Relaxed structures: Mo10B4AsP

A uniaxial stress strained Mo10B4AsP along [100]. Positive strain is tensile. The atoms and the rest of the lattice relaxed, so that the only stress is the imposed one.

Mo10B4AsP (I422), relaxed in r2SCAN+D3(BJ):
{"group": "I422", "cell": {"a": 5.992, "c": 11.072}, "sites": [["As", "2a", 0, 0, 0], ["B", "8j", 0.1199, 0.3801, 0.75], ["Mo", "4e", 0, 0, 0.2503], ["Mo", "16k", 0.1606, 0.3321, 0.3888], ["P", "2b", 0, 0, 0.5]]}

Mo10B4AsP (I422), -2% uniaxial strain along [100], relaxed in r2SCAN:
{"group": "I222", "cell": {"a": 5.893, "b": 6.027, "c": 11.268}, "sites": [["As", "2c", 0, 0, 0.5], ["B", "8k", 0.1181, 0.383, 0.2498], ["Mo", "4i", 0, 0, 0.2505], ["Mo", "8k", 0.1623, 0.3288, 0.8878], ["Mo", "8k", 0.1691, 0.3376, 0.6117], ["P", "2a", 0, 0, 0]]}

Mo10B4AsP (I422), -2% uniaxial strain along [100], relaxed in PBEsol:
{"group": "I222", "cell": {"a": 5.869, "b": 6.002, "c": 11.185}, "sites": [["As", "2c", 0, 0, 0.5], ["B", "8k", 0.1193, 0.3818, 0.2498], ["Mo", "4i", 0, 0, 0.2505], ["Mo", "8k", 0.1617, 0.3293, 0.8886], ["Mo", "8k", 0.1683, 0.3378, 0.6111], ["P", "2a", 0, 0, 0]]}

Mo10B4AsP (I422), -2% uniaxial strain along [100], relaxed in r2SCAN+D3(BJ):
{"group": "I222", "cell": {"a": 5.872, "b": 6.006, "c": 11.199}, "sites": [["As", "2c", 0, 0, 0.5], ["B", "8k", 0.1184, 0.3827, 0.2498], ["Mo", "4i", 0, 0, 0.2504], ["Mo", "8k", 0.162, 0.3291, 0.8883], ["Mo", "8k", 0.1687, 0.3378, 0.6113], ["P", "2a", 0, 0, 0]]}

Mo10B4AsP (I422), -2% uniaxial strain along [100], relaxed in HSE06:
{"group": "I222", "cell": {"a": 5.849, "b": 5.986, "c": 11.254}, "sites": [["As", "2c", 0, 0, 0.5], ["B", "8k", 0.1173, 0.3839, 0.2498], ["Mo", "4i", 0, 0, 0.2506], ["Mo", "8k", 0.1636, 0.3274, 0.8872], ["Mo", "8k", 0.1702, 0.3365, 0.6122], ["P", "2a", 0, 0, 0]]}

Mo10B4AsP (I422), -1% uniaxial strain along [100], relaxed in r2SCAN:
{"group": "I222", "cell": {"a": 5.954, "b": 6.02, "c": 11.203}, "sites": [["As", "2c", 0, 0, 0.5], ["B", "8k", 0.1188, 0.3817, 0.2499], ["Mo", "4i", 0, 0, 0.2501], ["Mo", "8k", 0.1616, 0.3304, 0.8882], ["Mo", "8k", 0.1687, 0.3384, 0.6116], ["P", "2a", 0, 0, 0]]}

Mo10B4AsP (I422), -1% uniaxial strain along [100], relaxed in PBEsol:
{"group": "I222", "cell": {"a": 5.929, "b": 5.996, "c": 11.118}, "sites": [["As", "2c", 0, 0, 0.5], ["B", "8k", 0.12, 0.3805, 0.2499], ["Mo", "4i", 0, 0, 0.25], ["Mo", "8k", 0.1611, 0.331, 0.8888], ["Mo", "8k", 0.168, 0.3388, 0.611], ["P", "2a", 0, 0, 0]]}

Mo10B4AsP (I422), -1% uniaxial strain along [100], relaxed in r2SCAN+D3(BJ):
{"group": "I222", "cell": {"a": 5.932, "b": 5.999, "c": 11.133}, "sites": [["As", "2c", 0, 0, 0.5], ["B", "8k", 0.1191, 0.3814, 0.2499], ["Mo", "4i", 0, 0, 0.25], ["Mo", "8k", 0.1614, 0.3307, 0.8886], ["Mo", "8k", 0.1683, 0.3386, 0.6112], ["P", "2a", 0, 0, 0]]}

Mo10B4AsP (I422), -1% uniaxial strain along [100], relaxed in HSE06:
{"group": "I222", "cell": {"a": 5.908, "b": 5.975, "c": 11.198}, "sites": [["As", "2c", 0, 0, 0.5], ["B", "8k", 0.1176, 0.3829, 0.2499], ["Mo", "4i", 0, 0, 0.2503], ["Mo", "8k", 0.1631, 0.3288, 0.8875], ["Mo", "8k", 0.1702, 0.337, 0.6121], ["P", "2a", 0, 0, 0]]}

Mo10B4AsP (I422), +1% uniaxial strain along [100], relaxed in r2SCAN:
{"group": "I222", "cell": {"a": 6.006, "b": 6.074, "c": 11.081}, "sites": [["As", "2a", 0, 0, 0], ["B", "8k", 0.1209, 0.3795, 0.7499], ["Mo", "4i", 0, 0, 0.2506], ["Mo", "8k", 0.1602, 0.3323, 0.3885], ["Mo", "8k", 0.1672, 0.34, 0.1113], ["P", "2c", 0, 0, 0.5]]}

Mo10B4AsP (I422), +1% uniaxial strain along [100], relaxed in PBEsol:
{"group": "I222", "cell": {"a": 5.982, "b": 6.048, "c": 10.995}, "sites": [["As", "2a", 0, 0, 0], ["B", "8k", 0.1223, 0.3781, 0.7499], ["Mo", "4i", 0, 0, 0.2506], ["Mo", "8k", 0.1596, 0.3329, 0.3891], ["Mo", "8k", 0.1664, 0.3404, 0.1107], ["P", "2c", 0, 0, 0.5]]}

Mo10B4AsP (I422), +1% uniaxial strain along [100], relaxed in r2SCAN+D3(BJ):
{"group": "I222", "cell": {"a": 5.985, "b": 6.052, "c": 11.013}, "sites": [["As", "2a", 0, 0, 0], ["B", "8k", 0.1213, 0.3791, 0.7499], ["Mo", "4i", 0, 0, 0.2506], ["Mo", "8k", 0.1599, 0.3327, 0.3888], ["Mo", "8k", 0.1668, 0.3403, 0.1109], ["P", "2c", 0, 0, 0.5]]}

Mo10B4AsP (I422), +1% uniaxial strain along [100], relaxed in HSE06:
{"group": "I222", "cell": {"a": 5.963, "b": 6.028, "c": 11.065}, "sites": [["As", "2a", 0, 0, 0], ["B", "8k", 0.1197, 0.3806, 0.7499], ["Mo", "4i", 0, 0, 0.2505], ["Mo", "8k", 0.1614, 0.3313, 0.3881], ["Mo", "8k", 0.1683, 0.339, 0.1116], ["P", "2c", 0, 0, 0.5]]}

Mo10B4AsP (I422), +2% uniaxial strain along [100], relaxed in r2SCAN:
{"group": "I222", "cell": {"a": 6.0, "b": 6.134, "c": 11.019}, "sites": [["As", "2a", 0, 0, 0], ["B", "8k", 0.1224, 0.3782, 0.7499], ["Mo", "4i", 0, 0, 0.2508], ["Mo", "8k", 0.1595, 0.3332, 0.3885], ["Mo", "8k", 0.1662, 0.3412, 0.111], ["P", "2c", 0, 0, 0.5]]}

Mo10B4AsP (I422), +2% uniaxial strain along [100], relaxed in PBEsol:
{"group": "I222", "cell": {"a": 5.976, "b": 6.108, "c": 10.932}, "sites": [["As", "2a", 0, 0, 0], ["B", "8k", 0.124, 0.3767, 0.7499], ["Mo", "4i", 0, 0, 0.2508], ["Mo", "8k", 0.1588, 0.3338, 0.3891], ["Mo", "8k", 0.1653, 0.3415, 0.1106], ["P", "2c", 0, 0, 0.5]]}

Mo10B4AsP (I422), +2% uniaxial strain along [100], relaxed in r2SCAN+D3(BJ):
{"group": "I222", "cell": {"a": 5.978, "b": 6.112, "c": 10.954}, "sites": [["As", "2a", 0, 0, 0], ["B", "8k", 0.1228, 0.3778, 0.7499], ["Mo", "4i", 0, 0, 0.2508], ["Mo", "8k", 0.1592, 0.3335, 0.3888], ["Mo", "8k", 0.1658, 0.3413, 0.1107], ["P", "2c", 0, 0, 0.5]]}

Mo10B4AsP (I422), +2% uniaxial strain along [100], relaxed in HSE06:
{"group": "I222", "cell": {"a": 5.959, "b": 6.087, "c": 10.995}, "sites": [["As", "2a", 0, 0, 0], ["B", "8k", 0.1213, 0.3789, 0.7499], ["Mo", "4i", 0, 0, 0.2509], ["Mo", "8k", 0.1608, 0.3328, 0.3881], ["Mo", "8k", 0.1674, 0.3407, 0.1112], ["P", "2c", 0, 0, 0.5]]}

Mo10B4AsP (I422), +2% uniaxial strain along [100], other dimensions held, relaxed in r2SCAN:
{"group": "I222", "cell": {"a": 6.014, "b": 6.134, "c": 11.14}, "sites": [["As", "2a", 0, 0, 0], ["B", "8k", 0.1211, 0.3796, 0.7499], ["Mo", "4i", 0, 0, 0.2507], ["Mo", "8k", 0.1603, 0.3322, 0.3879], ["Mo", "8k", 0.1671, 0.3403, 0.1116], ["P", "2c", 0, 0, 0.5]]}

Mo10B4AsP (I422), +2% uniaxial strain along [100], other dimensions held, relaxed in PBEsol:
{"group": "I222", "cell": {"a": 5.988, "b": 6.108, "c": 11.055}, "sites": [["As", "2a", 0, 0, 0], ["B", "8k", 0.1226, 0.3782, 0.7499], ["Mo", "4i", 0, 0, 0.2506], ["Mo", "8k", 0.1596, 0.3327, 0.3886], ["Mo", "8k", 0.1662, 0.3406, 0.111], ["P", "2c", 0, 0, 0.5]]}

Mo10B4AsP (I422), +2% uniaxial strain along [100], other dimensions held, relaxed in r2SCAN+D3(BJ):
{"group": "I222", "cell": {"a": 5.992, "b": 6.112, "c": 11.071}, "sites": [["As", "2a", 0, 0, 0], ["B", "8k", 0.1215, 0.3791, 0.7499], ["Mo", "4i", 0, 0, 0.2507], ["Mo", "8k", 0.1599, 0.3326, 0.3884], ["Mo", "8k", 0.1666, 0.3406, 0.1112], ["P", "2c", 0, 0, 0.5]]}

Mo10B4AsP (I422), +2% uniaxial strain along [100], other dimensions held, relaxed in HSE06:
{"group": "I222", "cell": {"a": 5.968, "b": 6.087, "c": 11.13}, "sites": [["As", "2a", 0, 0, 0], ["B", "8k", 0.1197, 0.3808, 0.7499], ["Mo", "4i", 0, 0, 0.2506], ["Mo", "8k", 0.1619, 0.3311, 0.3874], ["Mo", "8k", 0.1686, 0.3393, 0.1119], ["P", "2c", 0, 0, 0.5]]}
